Relaxed surfaces of MnNiF8 (P-421m)

Miller indices refer to the conventional cell with roughly a = 4.5 Å, c = 10.9 Å. A slab's termination, or an adsorbate's site, needn't be the most stable one. Unless it was free, the lattice is the bulk crystal's, which may come from another functional.

A (001) slab (32 F, 4 Mn and 4 Ni atoms), relaxed in r2SCAN+rVV10:
40
Lattice="4.4671 0 0 0 8.9337 0 0 0 23.4274" pbc="T T F"
F 3.596 1.357 7.132
F 0.872 3.11 7.132
F 3.596 5.824 7.132
F 0.872 7.576 7.132
Mn 0 2.233 8.299
Mn 0 6.7 8.299
F 1.307 0.928 8.354
F 3.16 3.538 8.354
F 1.307 5.395 8.354
F 3.16 8.005 8.354
Ni 2.234 0 9.696
F 3.515 1.28 9.694
F 0.952 3.186 9.694
Ni 2.234 4.467 9.696
F 3.515 5.747 9.694
F 0.952 7.653 9.694
F 1.376 0.858 10.893
F 3.091 3.608 10.893
F 1.376 5.325 10.893
F 3.091 8.075 10.893
F 3.61 1.375 12.534
F 0.857 3.092 12.535
F 3.61 5.842 12.534
F 0.857 7.558 12.535
F 1.282 0.953 13.733
Ni 0 2.233 13.731
F 3.185 3.514 13.733
F 1.282 5.42 13.733
Ni 0 6.7 13.731
F 3.185 7.98 13.733
Mn 2.234 0 15.128
F 3.541 1.305 15.074
F 0.926 3.162 15.074
Mn 2.234 4.467 15.128
F 3.541 5.772 15.074
F 0.926 7.629 15.074
F 1.362 0.876 16.295
F 3.105 3.59 16.296
F 1.362 5.343 16.295
F 3.105 8.057 16.296

A (001) slab (32 F, 4 Mn and 4 Ni atoms), relaxed in r2SCAN+rVV10:
40
Lattice="4.4671 0 0 0 8.9337 0 0 0 23.5051" pbc="T T F"
F 3.611 1.369 7.141
F 0.855 3.087 7.141
F 3.611 5.836 7.141
F 0.855 7.554 7.141
F 1.282 0.949 8.333
Ni 0 2.228 8.335
F 3.185 3.506 8.333
F 1.282 5.416 8.333
Ni 0 6.695 8.335
F 3.185 7.973 8.333
F 3.542 1.299 9.676
F 0.925 3.158 9.676
Mn 2.233 4.462 9.727
F 3.542 5.766 9.676
F 0.925 7.625 9.676
Mn 2.233 8.929 9.727
F 1.365 0.877 10.893
F 3.103 3.581 10.892
F 1.365 5.344 10.893
F 3.103 8.048 10.892
F 3.598 1.356 12.613
F 0.87 3.119 12.613
F 3.598 5.822 12.613
F 0.87 7.586 12.613
F 1.308 0.934 13.829
Mn 4.467 2.238 13.778
F 3.159 3.542 13.829
F 1.308 5.401 13.829
Mn 4.467 6.704 13.778
F 3.159 8.008 13.829
Ni 2.234 0.005 15.17
F 3.515 1.284 15.172
F 0.952 3.194 15.172
Ni 2.234 4.472 15.17
F 3.515 5.751 15.172
F 0.952 7.66 15.172
F 1.378 0.864 16.364
F 3.089 3.613 16.364
F 1.378 5.331 16.364
F 3.089 8.08 16.364

A (001) slab (64 F, 8 Mn and 8 Ni atoms), relaxed in r2SCAN+rVV10 with the first 48 atoms held:
80
Lattice="4.4671 0 0 0 8.9337 0 0 0 34.291" pbc="T T F"
F 1.376 0.858 10.894
F 3.091 3.608 10.894
F 1.376 5.325 10.894
F 3.091 8.075 10.894
F 3.609 1.375 12.533
F 0.858 3.092 12.533
F 3.609 5.842 12.533
F 0.858 7.558 12.533
F 1.281 0.953 13.728
Ni 0 2.233 13.729
F 3.186 3.514 13.728
F 1.281 5.42 13.728
Ni 0 6.7 13.729
F 3.186 7.98 13.728
Mn 2.234 0 15.122
F 3.54 1.306 15.07
F 0.927 3.161 15.07
Mn 2.234 4.467 15.122
F 3.54 5.773 15.07
F 0.927 7.628 15.07
F 1.359 0.876 16.287
F 3.109 3.591 16.287
F 1.359 5.343 16.287
F 3.109 8.058 16.287
F 3.592 1.357 18.004
F 0.875 3.108 18.004
F 3.592 5.824 18.004
F 0.875 7.575 18.004
F 1.306 0.927 19.221
Mn 0 2.233 19.169
F 3.161 3.539 19.221
F 1.306 5.394 19.221
Mn 0 6.7 19.169
F 3.161 8.006 19.221
Ni 2.234 -0.001 20.562
F 3.514 1.28 20.563
F 0.953 3.186 20.563
Ni 2.234 4.466 20.562
F 3.514 5.747 20.563
F 0.953 7.653 20.563
F 1.376 0.858 21.758
F 3.091 3.608 21.758
F 1.376 5.325 21.758
F 3.091 8.075 21.758
F 3.609 1.375 23.396
F 0.858 3.091 23.396
F 3.609 5.842 23.396
F 0.858 7.558 23.396
F 3.595 1.358 7.134
F 0.872 3.109 7.133
F 3.595 5.825 7.134
F 0.872 7.575 7.133
Mn 0 2.233 8.301
Mn 0 6.7 8.301
F 1.307 0.928 8.355
F 3.16 3.538 8.355
F 1.307 5.395 8.355
F 3.16 8.005 8.355
Ni 2.234 0 9.698
F 3.515 1.28 9.696
F 0.952 3.186 9.696
Ni 2.234 4.467 9.698
F 3.515 5.747 9.696
F 0.952 7.653 9.696
F 1.281 0.953 24.595
Ni 0 2.233 24.593
F 3.186 3.513 24.595
F 1.281 5.42 24.595
Ni 0 6.7 24.593
F 3.186 7.98 24.595
F 3.541 1.305 25.936
F 0.926 3.161 25.936
F 3.541 5.772 25.936
F 0.926 7.628 25.936
Mn 2.234 -0.001 25.99
Mn 2.234 4.466 25.99
F 1.361 0.875 27.157
F 3.106 3.591 27.158
F 1.361 5.342 27.157
F 3.106 8.058 27.158
